Relaxed structures from a DFT study of an adlayer of Al(CH3) on Rh(211)

They can include metastable forms and reference structures, such as a clean host or a free molecule. Learned potentials proposed many of the starting structures, and made any amorphous part.

A slab (Al8C8H24Rh72), relaxed in rev-vdW-DF2 with the first 36 atoms held:
112
Lattice="10.4379 0 0 -2.0876 10.227 0 0 0 27.5" pbc="T T F"
Rh 9.394 0.852 6
Rh 7.307 2.557 6
Rh 5.219 4.261 6
Rh 3.131 5.966 6
Rh 1.044 7.67 6
Rh -1.044 9.375 6
Rh 3.479 0 6.778
Rh 1.392 1.704 6.778
Rh -0.696 3.409 6.778
Rh 7.654 5.114 6.778
Rh 5.567 6.818 6.778
Rh 3.479 8.523 6.778
Rh 5.915 0.852 7.556
Rh 3.827 2.557 7.556
Rh 1.74 4.261 7.556
Rh -0.348 5.966 7.556
Rh 8.002 7.67 7.556
Rh 5.915 9.375 7.556
Rh 0 0 8.334
Rh 8.35 1.704 8.334
Rh 6.263 3.409 8.334
Rh 4.175 5.114 8.334
Rh 2.088 6.818 8.334
Rh 0 8.523 8.334
Rh 2.436 0.852 9.112
Rh 0.348 2.557 9.112
Rh 8.698 4.261 9.112
Rh 6.611 5.966 9.112
Rh 4.523 7.67 9.112
Rh 2.436 9.375 9.112
Rh 6.959 0 9.89
Rh 4.871 1.704 9.89
Rh 2.783 3.409 9.89
Rh 0.696 5.114 9.89
Rh -1.392 6.818 9.89
Rh 6.959 8.523 9.89
Rh 9.393 0.84 10.645
Rh 7.292 2.539 10.646
Rh 5.207 4.258 10.645
Rh 3.121 5.97 10.625
Rh 1.042 7.668 10.617
Rh -1.038 9.366 10.624
Rh 1.394 1.68 11.445
Rh 9.722 3.377 11.431
Rh 7.626 5.087 11.431
Rh 5.542 6.815 11.446
Rh 3.475 8.51 11.46
Rh 1.381 10.22 11.46
Rh 1.737 4.263 12.139
Rh 8.005 7.668 12.139
Rh 5.906 0.841 12.224
Rh 3.823 2.552 12.193
Rh -0.349 5.965 12.154
Rh 5.911 9.369 12.194
Rh 0.026 0.001 12.999
Rh 4.17 5.139 13.002
Rh 2.06 6.824 12.996
Rh 0.01 8.497 12.994
Rh 8.348 1.695 13.058
Rh 6.253 3.406 13.059
Rh 0.336 2.564 13.757
Rh 8.663 4.219 13.779
Rh 6.62 5.956 13.758
Rh 2.389 9.317 13.795
Rh 2.361 0.787 13.97
Rh 4.476 7.585 13.974
Rh 2.721 3.497 14.431
Rh 0.62 5.07 14.381
Rh 9.022 6.735 14.38
Rh 7.064 8.481 14.433
Rh 4.82 1.724 14.545
Rh 4.902 10.182 14.546
Al 9.412 0.663 15.21
Al 5.03 4.243 15.212
Al 7.177 2.399 15.29
Al 2.785 6.125 15.279
Al -0.818 9.067 15.279
Al 3.036 10.108 16.124
Al 2.915 1.882 16.191
Al 5.448 8.352 16.195
C 10.105 1.206 16.992
C 5.396 5.043 16.998
H 0.718 0.916 17.092
H -0.391 2.295 17.131
H 6.468 5.247 17.13
H 4.857 5.99 17.114
C 7.418 2.712 17.247
C 2.3 6.193 17.213
C -0.513 8.562 17.185
H 1.202 6.199 17.293
H -1.086 7.64 17.381
H 0.547 8.336 17.354
H 8.086 3.543 17.515
H 7.805 1.79 17.696
H 6.432 2.899 17.69
H 2.667 5.276 17.696
H 9.561 0.709 17.811
H 5.054 4.389 17.816
H 2.688 7.058 17.768
H -0.837 9.318 17.914
C 2.696 2.177 18.13
C 5.804 8.214 18.131
C 2.804 9.86 18.071
H 1.966 2.989 18.275
H 6.791 7.741 18.259
H 3.251 8.933 18.449
H 1.755 9.886 18.392
H 5.417 0.476 18.553
H 3.662 2.496 18.555
H 5.851 9.228 18.561
H 2.347 1.302 18.695
H 5.072 7.629 18.704

A slab (Al8C8H24Rh72), relaxed in rev-vdW-DF2 with the first 36 atoms held:
112
Lattice="10.4379 0 0 -2.0876 10.227 0 0 0 27.5" pbc="T T F"
Rh 9.394 0.852 6
Rh 7.307 2.557 6
Rh 5.219 4.261 6
Rh 3.131 5.966 6
Rh 1.044 7.67 6
Rh -1.044 9.375 6
Rh 3.479 0 6.778
Rh 1.392 1.704 6.778
Rh -0.696 3.409 6.778
Rh 7.654 5.114 6.778
Rh 5.567 6.818 6.778
Rh 3.479 8.523 6.778
Rh 5.915 0.852 7.556
Rh 3.827 2.557 7.556
Rh 1.74 4.261 7.556
Rh -0.348 5.966 7.556
Rh 8.002 7.67 7.556
Rh 5.915 9.375 7.556
Rh 0 0 8.334
Rh 8.35 1.704 8.334
Rh 6.263 3.409 8.334
Rh 4.175 5.114 8.334
Rh 2.088 6.818 8.334
Rh 0 8.523 8.334
Rh 2.436 0.852 9.112
Rh 0.348 2.557 9.112
Rh 8.698 4.261 9.112
Rh 6.611 5.966 9.112
Rh 4.523 7.67 9.112
Rh 2.436 9.375 9.112
Rh 6.959 0 9.89
Rh 4.871 1.704 9.89
Rh 2.783 3.409 9.89
Rh 0.696 5.114 9.89
Rh -1.392 6.818 9.89
Rh 6.959 8.523 9.89
Rh 9.395 0.836 10.639
Rh 7.29 2.538 10.649
Rh 5.202 4.259 10.64
Rh 3.125 5.968 10.629
Rh 1.041 7.668 10.613
Rh -1.038 9.368 10.627
Rh 1.395 1.68 11.445
Rh 9.725 3.375 11.423
Rh 7.623 5.09 11.425
Rh 5.542 6.814 11.448
Rh 3.472 8.513 11.461
Rh 1.383 10.218 11.461
Rh 1.738 4.262 12.139
Rh -0.344 5.969 12.149
Rh 8.002 7.666 12.139
Rh 5.906 0.84 12.234
Rh 3.825 2.548 12.202
Rh 5.907 9.373 12.2
Rh 0.02 0.003 13.008
Rh 8.354 1.695 13.04
Rh 6.248 3.41 13.043
Rh 4.172 5.133 13.023
Rh 2.061 6.827 12.987
Rh 0.013 8.497 12.99
Rh 8.681 4.239 13.723
Rh 0.329 2.558 13.77
Rh 6.612 5.945 13.784
Rh 2.394 9.324 13.808
Rh 4.483 7.595 13.928
Rh 2.36 0.784 13.953
Rh 2.713 3.494 14.434
Rh 0.63 5.077 14.378
Rh 9.024 6.741 14.377
Rh 7.066 8.481 14.427
Rh 4.827 1.734 14.566
Rh 4.918 10.195 14.573
Al 9.413 0.662 15.247
Al 7.21 2.445 15.221
Al 5.013 4.227 15.265
Al 2.795 6.146 15.261
Al -0.804 9.078 15.272
Al 2.826 1.82 16.163
Al 5.413 8.246 16.152
Al 3.079 10.153 16.162
H 9.119 3.584 16.586
C 8.027 3.533 16.702
H 7.646 4.564 16.682
C 9.805 1.028 17.169
C 5.115 4.52 17.239
C 2.402 6.492 17.18
H -0.215 7.494 17.195
C -0.623 8.516 17.179
H -0.162 2.002 17.346
H 1.833 7.426 17.265
H 0.004 0.251 17.609
H 4.099 4.6 17.647
H 5.7 5.388 17.568
H 1.771 5.673 17.565
H -1.627 8.471 17.624
H 8.845 1.011 17.708
H 7.804 3.097 17.69
H 5.573 3.619 17.672
H 3.29 6.568 17.818
H 0.013 9.152 17.811
C 2.504 2.045 18.093
H 6.755 7.398 18.143
C 5.817 7.972 18.064
C 2.886 9.895 18.112
H 1.853 2.923 18.237
H 3.319 8.953 18.468
H 5.988 8.96 18.523
H 1.849 9.947 18.468
H 5.531 0.497 18.583
H 2.021 1.185 18.576
H 3.459 2.244 18.602
H 5.047 7.451 18.647

A slab (Al8C8H24Rh72), relaxed in rev-vdW-DF2 with the first 36 atoms held:
112
Lattice="10.4379 0 0 -2.0876 10.227 0 0 0 27.5" pbc="T T F"
Rh 9.394 0.852 6
Rh 7.307 2.557 6
Rh 5.219 4.261 6
Rh 3.131 5.966 6
Rh 1.044 7.67 6
Rh -1.044 9.375 6
Rh 3.479 0 6.778
Rh 1.392 1.704 6.778
Rh -0.696 3.409 6.778
Rh 7.654 5.114 6.778
Rh 5.567 6.818 6.778
Rh 3.479 8.523 6.778
Rh 5.915 0.852 7.556
Rh 3.827 2.557 7.556
Rh 1.74 4.261 7.556
Rh -0.348 5.966 7.556
Rh 8.002 7.67 7.556
Rh 5.915 9.375 7.556
Rh 0 0 8.334
Rh 8.35 1.704 8.334
Rh 6.263 3.409 8.334
Rh 4.175 5.114 8.334
Rh 2.088 6.818 8.334
Rh 0 8.523 8.334
Rh 2.436 0.852 9.112
Rh 0.348 2.557 9.112
Rh 8.698 4.261 9.112
Rh 6.611 5.966 9.112
Rh 4.523 7.67 9.112
Rh 2.436 9.375 9.112
Rh 6.959 0 9.89
Rh 4.871 1.704 9.89
Rh 2.783 3.409 9.89
Rh 0.696 5.114 9.89
Rh -1.392 6.818 9.89
Rh 6.959 8.523 9.89
Rh 9.387 0.837 10.649
Rh 7.289 2.546 10.643
Rh 5.206 4.266 10.64
Rh 3.126 5.968 10.63
Rh 1.043 7.67 10.605
Rh -1.044 9.364 10.628
Rh 1.379 1.675 11.428
Rh 9.709 3.384 11.429
Rh 7.628 5.103 11.445
Rh 1.394 10.211 11.435
Rh 5.55 6.806 11.481
Rh 3.482 8.507 11.461
Rh -0.341 5.961 12.121
Rh 5.918 0.838 12.21
Rh 3.824 2.564 12.156
Rh 1.743 4.259 12.159
Rh 7.985 7.669 12.177
Rh 5.916 9.36 12.228
Rh 6.267 3.418 13.015
Rh 4.149 5.125 13.037
Rh 2.05 6.831 12.97
Rh 0.02 8.517 12.972
Rh -2.068 10.21 13.041
Rh 8.353 1.687 13.055
Rh 0.345 2.555 13.732
Rh 2.424 0.85 13.781
Rh 8.677 4.211 13.794
Rh 2.38 9.342 13.83
Rh 6.588 5.886 13.909
Rh 4.458 7.598 13.922
Rh 4.82 1.791 14.445
Rh 2.726 3.412 14.427
Rh 0.648 5.055 14.372
Rh -1.325 6.753 14.36
Rh 7.027 8.47 14.568
Rh 4.852 10.223 14.565
Al 9.382 0.687 15.226
Al -0.866 9.08 15.235
Al 7.166 2.448 15.27
Al 5.007 4.301 15.274
Al 2.749 6.245 15.259
Al 4.946 0.089 16.123
Al 7.532 6.502 16.142
Al 5.215 8.429 16.199
H 0.933 1.653 16.594
C -0.158 1.658 16.738
H -0.482 2.708 16.772
H 0.937 6.647 16.996
C 2.005 6.399 17.104
C 4.809 4.667 17.235
C -0.507 9.272 17.177
C 7.366 2.639 17.253
H 4.388 5.652 17.468
H 0.115 8.439 17.531
H -0.023 10.216 17.451
H 7.887 1.745 17.623
H 7.916 3.522 17.605
H 4.121 3.905 17.638
H 2.076 5.431 17.62
H 10.055 1.19 17.71
H 6.364 2.638 17.701
H 2.48 7.166 17.734
H -1.472 9.224 17.705
H 5.761 4.579 17.77
H 9.011 5.645 18.018
C 8.052 6.188 18.019
C 4.634 0.189 18.067
C 5.163 8.214 18.166
H 3.941 1.023 18.265
H 8.222 7.163 18.501
H 5.64 7.29 18.517
H 2.12 9.507 18.51
H 5.588 0.414 18.567
H 7.336 5.624 18.632
H 4.152 8.256 18.591
H 5.735 9.063 18.582

A slab (Al8C8H24Rh72), relaxed in rev-vdW-DF2 with the first 36 atoms held:
112
Lattice="10.4379 0 0 -2.0876 10.227 0 0 0 27.5" pbc="T T F"
Rh 9.394 0.852 6
Rh 7.307 2.557 6
Rh 5.219 4.261 6
Rh 3.131 5.966 6
Rh 1.044 7.67 6
Rh -1.044 9.375 6
Rh 3.479 0 6.778
Rh 1.392 1.704 6.778
Rh -0.696 3.409 6.778
Rh 7.654 5.114 6.778
Rh 5.567 6.818 6.778
Rh 3.479 8.523 6.778
Rh 5.915 0.852 7.556
Rh 3.827 2.557 7.556
Rh 1.74 4.261 7.556
Rh -0.348 5.966 7.556
Rh 8.002 7.67 7.556
Rh 5.915 9.375 7.556
Rh 0 0 8.334
Rh 8.35 1.704 8.334
Rh 6.263 3.409 8.334
Rh 4.175 5.114 8.334
Rh 2.088 6.818 8.334
Rh 0 8.523 8.334
Rh 2.436 0.852 9.112
Rh 0.348 2.557 9.112
Rh 8.698 4.261 9.112
Rh 6.611 5.966 9.112
Rh 4.523 7.67 9.112
Rh 2.436 9.375 9.112
Rh 6.959 0 9.89
Rh 4.871 1.704 9.89
Rh 2.783 3.409 9.89
Rh 0.696 5.114 9.89
Rh -1.392 6.818 9.89
Rh 6.959 8.523 9.89
Rh 9.386 0.843 10.649
Rh 7.295 2.546 10.644
Rh 5.21 4.256 10.648
Rh 3.12 5.969 10.631
Rh 1.046 7.667 10.615
Rh -1.04 9.363 10.624
Rh 1.375 1.68 11.437
Rh 9.715 3.396 11.444
Rh 1.387 10.212 11.44
Rh 7.64 5.09 11.455
Rh 5.54 6.798 11.468
Rh 3.482 8.511 11.455
Rh 1.747 4.259 12.149
Rh 7.996 7.672 12.129
Rh 5.917 0.843 12.211
Rh 3.82 2.559 12.172
Rh -0.349 5.965 12.158
Rh 5.912 9.367 12.203
Rh 6.262 3.412 13.032
Rh 4.147 5.125 13.032
Rh 2.058 6.83 12.993
Rh 0.014 8.498 12.986
Rh -2.06 10.221 13.016
Rh 8.346 1.689 13.055
Rh 0.345 2.552 13.745
Rh 2.418 0.843 13.798
Rh 6.606 5.952 13.776
Rh 2.382 9.331 13.808
Rh 4.472 7.591 13.947
Rh 8.609 4.149 13.992
Rh 2.73 3.412 14.444
Rh 0.651 5.05 14.395
Rh 9.003 6.753 14.378
Rh 7.04 8.485 14.447
Rh 4.827 1.752 14.464
Rh 4.867 10.197 14.554
Al 9.402 0.674 15.213
Al 5.024 4.235 15.223
Al -0.87 9.04 15.246
Al 2.77 6.141 15.281
Al 7.178 2.414 15.357
Al 2.885 10.204 16.105
Al 9.315 5.08 16.16
Al 5.367 8.368 16.179
H 0.853 1.561 16.744
C -0.233 1.447 16.874
H 9.79 2.443 17.073
C 5.364 4.864 17.08
H 4.944 5.862 17.245
C 2.436 6.338 17.236
C -0.516 9.073 17.195
H 6.438 4.915 17.298
C 7.215 2.353 17.372
H 1.417 6.736 17.351
H 0.23 8.3 17.427
H -0.161 10.031 17.592
H 7.645 1.385 17.669
H 6.172 2.375 17.72
H 2.46 5.338 17.697
H -1.453 8.805 17.709
H 10.015 0.815 17.757
H 4.891 4.181 17.804
H 3.123 6.99 17.79
H 7.763 3.141 17.901
C 9.301 5.206 18.125
C 5.689 8.231 18.121
C 2.614 10.066 18.052
H 6.52 7.531 18.3
H 3.99 0.619 18.37
H -0.607 6.13 18.405
H 2.22 9.093 18.375
H 8.282 5.265 18.537
H 6.003 9.229 18.47
H 5.657 0.022 18.565
H -0.618 4.358 18.597
H 4.833 7.914 18.733

A slab (Al9C9H27Rh72), relaxed in rev-vdW-DF2 with the first 36 atoms held:
117
Lattice="10.4379 0 0 -2.0876 10.227 0 0 0 27.5" pbc="T T F"
Rh 9.394 0.852 6
Rh 7.307 2.557 6
Rh 5.219 4.261 6
Rh 3.131 5.966 6
Rh 1.044 7.67 6
Rh -1.044 9.375 6
Rh 3.479 0 6.778
Rh 1.392 1.704 6.778
Rh -0.696 3.409 6.778
Rh 7.654 5.114 6.778
Rh 5.567 6.818 6.778
Rh 3.479 8.523 6.778
Rh 5.915 0.852 7.556
Rh 3.827 2.557 7.556
Rh 1.74 4.261 7.556
Rh -0.348 5.966 7.556
Rh 8.002 7.67 7.556
Rh 5.915 9.375 7.556
Rh 0 0 8.334
Rh 8.35 1.704 8.334
Rh 6.263 3.409 8.334
Rh 4.175 5.114 8.334
Rh 2.088 6.818 8.334
Rh 0 8.523 8.334
Rh 2.436 0.852 9.112
Rh 0.348 2.557 9.112
Rh 8.698 4.261 9.112
Rh 6.611 5.966 9.112
Rh 4.523 7.67 9.112
Rh 2.436 9.375 9.112
Rh 6.959 0 9.89
Rh 4.871 1.704 9.89
Rh 2.783 3.409 9.89
Rh 0.696 5.114 9.89
Rh -1.392 6.818 9.89
Rh 6.959 8.523 9.89
Rh 7.296 2.544 10.647
Rh 3.122 5.972 10.626
Rh 1.045 7.672 10.621
Rh -1.036 9.367 10.626
Rh 9.389 0.845 10.651
Rh 5.213 4.255 10.652
Rh 1.385 1.684 11.456
Rh 9.718 3.39 11.457
Rh 7.641 5.086 11.457
Rh 5.548 6.808 11.457
Rh 3.478 8.513 11.455
Rh 1.382 10.224 11.455
Rh 1.738 4.26 12.124
Rh 8.002 7.669 12.123
Rh 5.905 0.84 12.222
Rh 3.817 2.55 12.196
Rh -0.35 5.963 12.16
Rh 5.91 9.365 12.194
Rh 8.339 1.69 13.049
Rh 6.25 3.396 13.05
Rh 4.166 5.136 12.999
Rh 2.061 6.823 12.995
Rh 0.01 8.497 12.997
Rh -2.064 10.224 12.999
Rh 0.336 2.555 13.767
Rh 6.611 5.953 13.768
Rh 2.387 9.316 13.786
Rh 2.359 0.786 13.966
Rh 8.601 4.143 14.009
Rh 4.474 7.582 13.964
Rh 2.725 3.499 14.431
Rh 0.641 5.058 14.389
Rh 9.002 6.753 14.389
Rh 7.056 8.484 14.425
Rh 4.822 1.716 14.541
Rh 4.894 10.181 14.543
Al 9.408 0.673 15.204
Al 5.035 4.243 15.206
Al 2.765 6.119 15.298
Al -0.835 9.052 15.294
Al 7.175 2.399 15.376
Al 3.01 10.074 16.111
Al 2.912 1.878 16.183
Al 9.337 5.042 16.165
Al 5.439 8.335 16.181
C 9.988 1.231 17.023
C 5.438 4.928 17.029
H 0.626 1.075 17.146
H 9.789 2.295 17.203
H 6.518 4.977 17.219
H 5.036 5.938 17.152
C 2.494 6.348 17.258
C -0.655 8.834 17.266
C 7.122 2.348 17.391
H 1.501 6.793 17.406
H -0.02 7.958 17.46
H 7.435 1.34 17.7
H 6.073 2.473 17.692
H 2.49 5.348 17.72
H -1.657 8.618 17.667
H 9.485 0.646 17.808
H 4.975 4.303 17.808
H 3.222 6.971 17.793
H -0.244 9.685 17.821
H 7.722 3.076 17.951
C 2.734 9.76 18.046
C 2.665 2.212 18.115
C 9.364 5.077 18.135
C 5.865 8.137 18.103
H 1.87 2.965 18.239
H 6.807 7.572 18.183
H 1.804 9.223 18.268
H 3.601 2.637 18.515
H -0.392 5.876 18.46
H 6.028 9.138 18.535
H 3.566 9.191 18.48
H 4.794 0.508 18.555
H -0.712 4.129 18.562
H 8.37 5.288 18.558
H 2.406 1.335 18.723
H 5.113 7.619 18.714

A slab (Al9C9H27Rh72), relaxed in rev-vdW-DF2 with the first 36 atoms held:
117
Lattice="10.4379 0 0 -2.0876 10.227 0 0 0 27.5" pbc="T T F"
Rh 9.394 0.852 6
Rh 7.307 2.557 6
Rh 5.219 4.261 6
Rh 3.131 5.966 6
Rh 1.044 7.67 6
Rh -1.044 9.375 6
Rh 3.479 0 6.778
Rh 1.392 1.704 6.778
Rh -0.696 3.409 6.778
Rh 7.654 5.114 6.778
Rh 5.567 6.818 6.778
Rh 3.479 8.523 6.778
Rh 5.915 0.852 7.556
Rh 3.827 2.557 7.556
Rh 1.74 4.261 7.556
Rh -0.348 5.966 7.556
Rh 8.002 7.67 7.556
Rh 5.915 9.375 7.556
Rh 0 0 8.334
Rh 8.35 1.704 8.334
Rh 6.263 3.409 8.334
Rh 4.175 5.114 8.334
Rh 2.088 6.818 8.334
Rh 0 8.523 8.334
Rh 2.436 0.852 9.112
Rh 0.348 2.557 9.112
Rh 8.698 4.261 9.112
Rh 6.611 5.966 9.112
Rh 4.523 7.67 9.112
Rh 2.436 9.375 9.112
Rh 6.959 0 9.89
Rh 4.871 1.704 9.89
Rh 2.783 3.409 9.89
Rh 0.696 5.114 9.89
Rh -1.392 6.818 9.89
Rh 6.959 8.523 9.89
Rh 9.395 0.854 10.621
Rh 7.314 2.549 10.626
Rh 3.121 5.954 10.646
Rh -1.053 9.381 10.626
Rh 5.214 4.254 10.652
Rh 1.038 7.664 10.652
Rh 1.392 1.694 11.454
Rh 9.731 3.407 11.454
Rh 7.648 5.092 11.457
Rh 5.543 6.8 11.456
Rh 3.466 8.496 11.457
Rh 1.372 10.217 11.457
Rh 5.913 0.852 12.124
Rh 8.002 7.669 12.124
Rh 3.822 2.546 12.196
Rh 1.73 4.25 12.22
Rh -0.357 5.959 12.196
Rh 5.912 9.372 12.159
Rh 10.411 0.004 12.997
Rh 8.36 1.68 12.998
Rh 6.287 3.404 13.002
Rh 4.165 5.1 13.048
Rh 2.076 6.805 13.048
Rh -0.01 8.545 13.001
Rh 0.299 2.498 13.777
Rh 6.599 5.964 13.765
Rh 2.436 9.364 13.766
Rh 2.383 0.764 13.975
Rh 8.622 4.193 13.976
Rh 4.426 7.552 14.011
Rh 4.963 1.664 14.432
Rh 8.987 6.901 14.431
Rh 6.903 8.466 14.387
Rh 4.826 10.163 14.387
Rh 2.805 3.367 14.54
Rh 0.65 5.127 14.54
Al 5.234 4.081 15.204
Al 0.864 7.65 15.204
Al 7.513 2.231 15.299
Al -1.404 9.512 15.297
Al 3.002 5.808 15.379
Al 0.904 3.24 16.095
Al 3.341 1.544 16.191
Al 9.196 5.291 16.193
Al 5.162 8.461 16.165
C 5.825 4.658 17.015
C 1.296 8.34 17.019
H 6.911 4.558 17.104
H 0.985 9.385 17.108
H 5.58 5.71 17.205
H 2.374 8.304 17.222
C 7.694 1.999 17.27
C -1.695 9.667 17.262
H 9.972 0.103 17.439
C 2.961 5.758 17.395
H 8.453 1.231 17.471
H 6.727 1.623 17.64
H 8.479 8.664 17.631
H 3.283 4.752 17.7
H 1.913 5.879 17.702
H 7.949 2.894 17.848
H 5.374 4.044 17.81
H 0.773 7.776 17.807
H 3.564 6.488 17.948
H -0.85 10.033 17.857
C 0.624 2.896 18.021
C 3.7 1.39 18.129
C 8.981 5.613 18.131
C 5.199 8.505 18.134
H 4.649 0.848 18.266
H 0.944 1.891 18.32
H -0.424 3.012 18.323
H 8.292 6.462 18.267
H 5.857 9.331 18.443
H 3.82 2.404 18.545
H 1.226 3.63 18.581
H -0.478 5.896 18.551
H 5.599 7.574 18.564
H 4.203 8.685 18.566
H 2.93 0.874 18.718
H 8.595 4.769 18.718

A slab (Al9C9H27Rh72), relaxed in rev-vdW-DF2 with the first 36 atoms held:
117
Lattice="10.4379 0 0 -2.0876 10.227 0 0 0 27.5" pbc="T T F"
Rh 9.394 0.852 6
Rh 7.307 2.557 6
Rh 5.219 4.261 6
Rh 3.131 5.966 6
Rh 1.044 7.67 6
Rh -1.044 9.375 6
Rh 3.479 0 6.778
Rh 1.392 1.704 6.778
Rh -0.696 3.409 6.778
Rh 7.654 5.114 6.778
Rh 5.567 6.818 6.778
Rh 3.479 8.523 6.778
Rh 5.915 0.852 7.556
Rh 3.827 2.557 7.556
Rh 1.74 4.261 7.556
Rh -0.348 5.966 7.556
Rh 8.002 7.67 7.556
Rh 5.915 9.375 7.556
Rh 0 0 8.334
Rh 8.35 1.704 8.334
Rh 6.263 3.409 8.334
Rh 4.175 5.114 8.334
Rh 2.088 6.818 8.334
Rh 0 8.523 8.334
Rh 2.436 0.852 9.112
Rh 0.348 2.557 9.112
Rh 8.698 4.261 9.112
Rh 6.611 5.966 9.112
Rh 4.523 7.67 9.112
Rh 2.436 9.375 9.112
Rh 6.959 0 9.89
Rh 4.871 1.704 9.89
Rh 2.783 3.409 9.89
Rh 0.696 5.114 9.89
Rh -1.392 6.818 9.89
Rh 6.959 8.523 9.89
Rh 9.393 0.838 10.645
Rh 5.205 4.269 10.634
Rh 3.131 5.971 10.636
Rh 1.046 7.669 10.603
Rh -1.048 9.372 10.637
Rh 7.297 2.542 10.651
Rh 9.726 3.381 11.448
Rh 7.633 5.098 11.448
Rh 1.383 10.216 11.449
Rh 1.372 1.688 11.461
Rh 5.559 6.807 11.474
Rh 3.483 8.511 11.46
Rh 3.822 2.565 12.144
Rh -0.34 5.963 12.115
Rh 5.914 0.839 12.204
Rh 1.731 4.252 12.175
Rh 7.99 7.662 12.173
Rh 5.916 9.361 12.22
Rh 8.355 1.677 13.037
Rh 6.261 3.424 12.994
Rh 4.154 5.127 13.037
Rh 2.053 6.833 12.972
Rh 0.021 8.511 12.96
Rh -2.075 10.202 13.066
Rh 2.432 0.853 13.783
Rh 8.683 4.226 13.755
Rh 2.384 9.352 13.845
Rh 0.276 2.475 13.949
Rh 4.458 7.597 13.889
Rh 6.575 5.864 13.967
Rh 4.835 1.789 14.432
Rh 2.758 3.412 14.441
Rh 0.638 5.084 14.406
Rh -1.34 6.749 14.368
Rh 7 8.453 14.534
Rh 4.854 10.222 14.556
Al 7.199 2.468 15.196
Al -0.862 9.075 15.201
Al 9.372 0.658 15.331
Al 5.004 4.264 15.316
Al 2.736 6.239 15.269
Al 0.981 3.296 16.14
Al 5.048 0.199 16.177
Al 7.533 6.596 16.176
Al 5.166 8.394 16.17
C 7.737 3.127 16.999
C -0.205 9.355 17.043
H 8.828 3.136 17.113
H 0.803 8.921 17.084
H 7.384 4.149 17.168
C 2.289 6.701 17.16
H 1.944 0.187 17.328
C 9.516 0.563 17.335
C 4.796 4.317 17.313
H 1.216 6.491 17.297
H 2.442 7.769 17.364
H 3.725 4.259 17.549
H 7.712 9.761 17.59
H 8.51 0.739 17.743
H 5.263 3.408 17.715
H -0.225 1.234 17.848
H 7.316 2.498 17.799
H 5.222 5.182 17.836
H -0.812 8.826 17.791
H 2.86 6.14 17.91
C 4.765 0.458 18.115
C 1.054 3.339 18.111
C 7.958 6.391 18.095
C 5.083 8.131 18.134
H 4.029 1.269 18.242
H 8.932 5.882 18.174
H 1.581 4.254 18.418
H 5.08 7.074 18.43
H 1.616 2.477 18.505
H 8.056 7.39 18.549
H 5.715 0.783 18.57
H 0.061 3.348 18.584
H 4.19 8.596 18.57
H 5.965 8.611 18.584
H 7.225 5.823 18.683
H 2.312 9.807 18.663

A slab (Al9C9H27Rh72), relaxed in rev-vdW-DF2 with the first 36 atoms held:
117
Lattice="10.4379 0 0 -2.0876 10.227 0 0 0 27.5" pbc="T T F"
Rh 9.394 0.852 6
Rh 7.307 2.557 6
Rh 5.219 4.261 6
Rh 3.131 5.966 6
Rh 1.044 7.67 6
Rh -1.044 9.375 6
Rh 3.479 0 6.778
Rh 1.392 1.704 6.778
Rh -0.696 3.409 6.778
Rh 7.654 5.114 6.778
Rh 5.567 6.818 6.778
Rh 3.479 8.523 6.778
Rh 5.915 0.852 7.556
Rh 3.827 2.557 7.556
Rh 1.74 4.261 7.556
Rh -0.348 5.966 7.556
Rh 8.002 7.67 7.556
Rh 5.915 9.375 7.556
Rh 0 0 8.334
Rh 8.35 1.704 8.334
Rh 6.263 3.409 8.334
Rh 4.175 5.114 8.334
Rh 2.088 6.818 8.334
Rh 0 8.523 8.334
Rh 2.436 0.852 9.112
Rh 0.348 2.557 9.112
Rh 8.698 4.261 9.112
Rh 6.611 5.966 9.112
Rh 4.523 7.67 9.112
Rh 2.436 9.375 9.112
Rh 6.959 0 9.89
Rh 4.871 1.704 9.89
Rh 2.783 3.409 9.89
Rh 0.696 5.114 9.89
Rh -1.392 6.818 9.89
Rh 6.959 8.523 9.89
Rh 7.289 2.544 10.648
Rh 5.21 4.264 10.645
Rh 3.128 5.97 10.624
Rh 1.042 7.676 10.609
Rh -1.04 9.369 10.627
Rh 9.389 0.838 10.654
Rh 3.476 0.002 11.445
Rh 9.711 3.377 11.446
Rh 1.388 1.677 11.452
Rh 7.633 5.094 11.454
Rh 5.554 6.818 11.467
Rh 3.481 8.508 11.459
Rh 1.733 4.263 12.13
Rh -0.34 5.956 12.118
Rh 5.904 0.84 12.223
Rh 3.822 2.553 12.184
Rh 7.992 7.666 12.158
Rh 5.918 9.355 12.222
Rh 6.251 3.396 13.037
Rh 4.167 5.138 13
Rh 2.052 6.824 12.977
Rh 0.02 8.527 12.976
Rh -2.072 10.209 13.028
Rh 8.342 1.685 13.055
Rh 0.335 2.56 13.757
Rh 8.662 4.199 13.846
Rh 2.381 9.325 13.784
Rh 6.593 5.891 13.866
Rh 2.364 0.8 13.961
Rh 4.459 7.588 13.951
Rh -1.314 6.767 14.34
Rh 2.721 3.504 14.412
Rh 0.629 5.059 14.364
Rh 4.809 1.756 14.54
Rh 7.05 8.446 14.541
Rh 4.871 10.191 14.545
Al 9.374 0.664 15.21
Al 7.163 2.421 15.295
Al 5.021 4.309 15.255
Al 2.757 6.172 15.267
Al -0.836 9.086 15.287
Al 7.571 6.332 16.095
Al 2.962 10.137 16.109
Al 2.891 1.921 16.19
Al 5.338 8.44 16.225
C 10.031 1.386 16.942
H 0.663 1.175 17.033
H 9.897 2.475 17.009
C 2.154 6.421 17.146
C 4.957 4.864 17.186
H 1.412 7.229 17.152
C 7.213 2.493 17.3
H 4.974 5.951 17.342
C -0.642 8.976 17.27
H 1.65 5.497 17.474
H -0.282 7.974 17.539
H 7.611 1.524 17.628
H 4.021 4.498 17.631
H 6.175 2.546 17.654
H -1.642 9.101 17.712
H 0.028 9.707 17.738
H 9.545 0.912 17.81
H 7.802 3.285 17.779
H 5.783 4.438 17.762
H 9.018 5.238 17.856
C 8.149 5.913 17.937
H 2.944 6.656 17.87
C 2.614 2.296 18.115
C 2.688 9.876 18.052
H 1.976 3.192 18.19
C 5.502 8.29 18.197
H 2.578 8.821 18.332
H 3.903 0.189 18.436
H 8.493 6.835 18.427
H 6.35 7.66 18.495
H 5.661 0.057 18.563
H 3.581 2.52 18.593
H 7.394 5.443 18.579
H 5.706 9.311 18.564
H 2.124 1.494 18.684
H 4.607 7.923 18.716
